Relaxed point defects in ScIrO4 (P21/c)

Each is one defect in a periodic cell, named by the atoms that it adds and removes. Nearby atoms may have rearranged, and its site needn't be the most stable one. Unless it was free, the lattice is the bulk crystal's, which may come from another functional.

One interstitial Li atom (Ir12LiO48Sc12, net moment 1 μB), relaxed in r2SCAN with the lattice free:
73
Lattice="-1.3224 -5.1402 7.0732 -7.3789 -5.1544 -0.0066 -1.3209 -20.6058 7.041" pbc="T T T"
O -6.081 -4.864 0.741
O -6.983 -7.412 1.401
Ir -5.222 -6.482 1.398
O -3.493 -5.608 1.378
O -1.084 -4.757 2.127
O -4.618 -8.197 2.208
Ir -2.878 -3.89 2.19
Sc -6.61 -9.074 2.656
O -2.048 -7.431 2.849
O -5.546 -10.818 3.117
O -3.155 -9.796 3.931
O -3.107 -4.642 3.979
O -6.676 -13.153 4.2
O -6.709 -7.985 4.307
Sc -2.047 -11.523 4.576
Sc -2.018 -6.446 4.627
O -7.584 -15.821 4.845
O -7.592 -10.62 4.848
Ir -5.831 -16.717 4.887
O -4.117 -12.396 4.908
Ir -5.837 -11.537 4.918
O -4.126 -7.243 4.893
O -5.225 -14.996 5.692
Ir -3.506 -14.119 5.69
O -1.766 -13.219 5.724
O -5.294 -9.807 5.716
Ir -3.558 -8.968 5.665
O -1.714 -8.137 5.788
Sc -7.18 -14.132 5.945
Sc -7.322 -19.265 6.038
Sc -7.335 -8.965 6.087
O -2.675 -15.747 6.336
O -2.689 -10.58 6.406
O -6.243 -17.495 6.638
O -6.224 -22.655 6.651
O -6.248 -12.336 6.666
O -3.795 -18.525 7.473
O -3.834 -13.39 7.475
Li -1.882 -9.112 7.519
O -3.722 -8.213 7.518
O -7.343 -20.289 7.778
O -7.409 -15.079 7.773
Sc -2.72 -21.868 8.123
Sc -2.707 -16.763 8.091
Sc -2.772 -11.675 8.123
O -8.258 -22.811 8.403
Ir -6.507 -21.913 8.435
O -4.785 -21.042 8.422
O -8.286 -17.643 8.398
Ir -6.542 -16.743 8.419
O -4.811 -15.886 8.403
O -5.916 -23.642 9.233
Ir -4.202 -19.31 9.226
O -5.928 -18.46 9.222
O -2.439 -15.074 9.237
Ir -4.205 -14.195 9.233
O -2.449 -20.208 9.29
Sc -7.994 -24.496 9.572
Sc -8 -19.343 9.552
O -3.369 -22.871 9.889
O -3.367 -17.683 9.889
O -6.907 -26.261 10.18
O -6.891 -21.107 10.176
O -4.463 -20.06 11.013
O -7.994 -23.478 11.316
Sc -3.354 -21.827 11.619
O -5.429 -22.703 11.949
Ir -7.165 -26.98 11.983
O -8.916 -26.086 11.954
O -6.554 -25.267 12.78
Ir -4.825 -24.423 12.754
O -3.091 -23.513 12.793
O -3.985 -26.054 13.414
